Relaxed structures: NaYRuH6

Biaxial strain was applied to NaYRuH6 in the (111) plane. Positive strain is tensile. The atoms and the rest of the lattice relaxed, so that the only stress is the imposed one.

NaYRuH6 (F-43m), relaxed in vdW-DF3-opt2 (Quantum ESPRESSO):
{"group": "F-43m", "cell": {"a": 6.962}, "sites": [["H", "24g", 0.0046, 0.25, 0.75], ["Na", "4a", 0, 0, 0], ["Ru", "4d", 0.25, 0.25, 0.75], ["Y", "4b", 0, 0, 0.5]]}

NaYRuH6 (F-43m), relaxed in vdW-DF-cx (SIESTA):
{"group": "F-43m", "cell": {"a": 6.962}, "sites": [["H", "24g", 0.0041, 0.25, 0.75], ["Na", "4a", 0, 0, 0], ["Ru", "4d", 0.25, 0.25, 0.75], ["Y", "4b", 0, 0, 0.5]]}

NaYRuH6 (F-43m), -0.8% biaxial strain in the (111) plane, relaxed in r2SCAN (our DFT code):
{"group": "R3m", "cell": {"a": 4.906, "c": 12.172}, "sites": [["H", "9b", 0.0086, 0.5043, 0.9974], ["H", "9b", 0.1707, 0.3414, 0.8359], ["Na", "3a", 0, 0, 0.0005], ["Ru", "3a", 0, 0, 0.2499], ["Y", "3a", 0, 0, 0.4995]]}

NaYRuH6 (F-43m), -0.8% biaxial strain in the (111) plane, relaxed in PBEsol (our DFT code):
{"group": "R3m", "cell": {"a": 4.867, "c": 12.077}, "sites": [["H", "9b", 0.0052, 0.5026, 0.9982], ["H", "9b", 0.169, 0.3379, 0.8352], ["Na", "3a", 0, 0, 0.0006], ["Ru", "3a", 0, 0, 0.2499], ["Y", "3a", 0, 0, 0.4995]]}

NaYRuH6 (F-43m), -0.8% biaxial strain in the (111) plane, relaxed in vdW-DF3-opt2 (Quantum ESPRESSO):
{"group": "R3m", "cell": {"a": 4.884, "c": 12.118}, "sites": [["H", "9b", 0.0041, 0.5021, 0.4984], ["H", "9b", 0.169, 0.338, 0.335], ["Na", "3a", 0, 0, 0.9994], ["Ru", "3a", 0, 0, 0.7501], ["Y", "3a", 0, 0, 0.5005]]}

NaYRuH6 (F-43m), -0.8% biaxial strain in the (111) plane, relaxed in vdW-DF-cx (SIESTA):
{"group": "R3m", "cell": {"a": 4.884, "c": 12.115}, "sites": [["H", "9b", 0.0035, 0.5017, 0.4985], ["H", "9b", 0.1687, 0.3374, 0.3348], ["Na", "3a", 0, 0, 0.9995], ["Ru", "3a", 0, 0, 0.7501], ["Y", "3a", 0, 0, 0.5005]]}

NaYRuH6 (F-43m), -1.6% biaxial strain in the (111) plane, relaxed in r2SCAN (our DFT code):
{"group": "R3m", "cell": {"a": 4.866, "c": 12.231}, "sites": [["H", "9b", 0.0063, 0.5031, 0.4974], ["H", "9b", 0.1703, 0.3407, 0.3359], ["Na", "3a", 0, 0, 0.9991], ["Ru", "3a", 0, 0, 0.7502], ["Y", "3a", 0, 0, 0.5009]]}

NaYRuH6 (F-43m), -1.6% biaxial strain in the (111) plane, relaxed in PBEsol (our DFT code):
{"group": "R3m", "cell": {"a": 4.828, "c": 12.136}, "sites": [["H", "9b", 0.0026, 0.5013, 0.4981], ["H", "9b", 0.1686, 0.3371, 0.3352], ["Na", "3a", 0, 0, 0.999], ["Ru", "3a", 0, 0, 0.7502], ["Y", "3a", 0, 0, 0.501]]}

NaYRuH6 (F-43m), -1.6% biaxial strain in the (111) plane, relaxed in vdW-DF3-opt2 (Quantum ESPRESSO):
{"group": "R3m", "cell": {"a": 4.845, "c": 12.179}, "sites": [["H", "9b", 0.0022, 0.5011, 0.4983], ["H", "9b", 0.1683, 0.3367, 0.335], ["Na", "3a", 0, 0, 0.9988], ["Ru", "3a", 0, 0, 0.7502], ["Y", "3a", 0, 0, 0.5011]]}

NaYRuH6 (F-43m), -1.6% biaxial strain in the (111) plane, relaxed in vdW-DF-cx (SIESTA):
{"group": "R3m", "cell": {"a": 4.844, "c": 12.172}, "sites": [["H", "9b", 0.0015, 0.5007, 0.4984], ["H", "9b", 0.168, 0.336, 0.3348], ["Na", "3a", 0, 0, 0.999], ["Ru", "3a", 0, 0, 0.7502], ["Y", "3a", 0, 0, 0.501]]}

NaYRuH6 (F-43m), -2.4% biaxial strain in the (111) plane, relaxed in r2SCAN (our DFT code):
{"group": "R3m", "cell": {"a": 4.827, "c": 12.292}, "sites": [["H", "9b", 0.0058, 0.5029, 0.9973], ["H", "9b", 0.1687, 0.3375, 0.8362], ["Na", "3a", 0, 0, 0.0014], ["Ru", "3a", 0, 0, 0.2498], ["Y", "3a", 0, 0, 0.4985]]}

NaYRuH6 (F-43m), -2.4% biaxial strain in the (111) plane, relaxed in PBEsol (our DFT code):
{"group": "R3m", "cell": {"a": 4.789, "c": 12.196}, "sites": [["H", "9b", 0.0021, 0.5011, 0.9979], ["H", "9b", 0.1668, 0.3336, 0.8355], ["Na", "3a", 0, 0, 0.0016], ["Ru", "3a", 0, 0, 0.2497], ["Y", "3a", 0, 0, 0.4984]]}

NaYRuH6 (F-43m), -2.4% biaxial strain in the (111) plane, relaxed in vdW-DF3-opt2 (Quantum ESPRESSO):
{"group": "R3m", "cell": {"a": 4.805, "c": 12.24}, "sites": [["H", "9b", 0.0001, 0.5001, 0.4981], ["H", "9b", 0.1676, 0.3352, 0.3351], ["Na", "3a", 0, 0, 0.9983], ["Ru", "3a", 0, 0, 0.7503], ["Y", "3a", 0, 0, 0.5017]]}

NaYRuH6 (F-43m), -2.4% biaxial strain in the (111) plane, relaxed in vdW-DF-cx (SIESTA):
{"group": "R3m", "cell": {"a": 4.805, "c": 12.234}, "sites": [["H", "9b", 0.0007, 0.5003, 0.5018], ["H", "9b", 0.0012, 0.5006, 0.9984], ["Na", "3a", 0, 0, 0.0016], ["Ru", "3a", 0, 0, 0.2497], ["Y", "3a", 0, 0, 0.4984]]}

NaYRuH6 (F-43m), -2.4% biaxial strain in the (111) plane, other dimensions held, relaxed in r2SCAN (our DFT code):
{"group": "R3m", "cell": {"a": 4.827, "c": 12.114}, "sites": [["H", "9b", 0.0049, 0.5025, 0.998], ["H", "9b", 0.1687, 0.3373, 0.8354], ["Na", "3a", 0, 0, 0.0009], ["Ru", "3a", 0, 0, 0.2499], ["Y", "3a", 0, 0, 0.499]]}

NaYRuH6 (F-43m), -2.4% biaxial strain in the (111) plane, other dimensions held, relaxed in PBEsol (our DFT code):
{"group": "R3m", "cell": {"a": 4.789, "c": 12.019}, "sites": [["H", "9b", 0.0012, 0.5006, 0.9987], ["H", "9b", 0.1667, 0.3335, 0.8347], ["Na", "3a", 0, 0, 0.0011], ["Ru", "3a", 0, 0, 0.2498], ["Y", "3a", 0, 0, 0.4989]]}

NaYRuH6 (F-43m), -2.4% biaxial strain in the (111) plane, other dimensions held, relaxed in vdW-DF3-opt2 (Quantum ESPRESSO):
{"group": "R3m", "cell": {"a": 4.805, "c": 12.06}, "sites": [["H", "9b", 0.1667, 0.3334, 0.8322], ["H", "9b", 0.1671, 0.3342, 0.3344], ["Na", "3a", 0, 0, 0.9988], ["Ru", "3a", 0, 0, 0.7502], ["Y", "3a", 0, 0, 0.5011]]}

NaYRuH6 (F-43m), -2.4% biaxial strain in the (111) plane, other dimensions held, relaxed in vdW-DF-cx (SIESTA):
{"group": "R3m", "cell": {"a": 4.805, "c": 12.059}, "sites": [["H", "9b", 0.0003, 0.5001, 0.9991], ["H", "9b", 0.0008, 0.5004, 0.501], ["Na", "3a", 0, 0, 0.0011], ["Ru", "3a", 0, 0, 0.2498], ["Y", "3a", 0, 0, 0.4989]]}
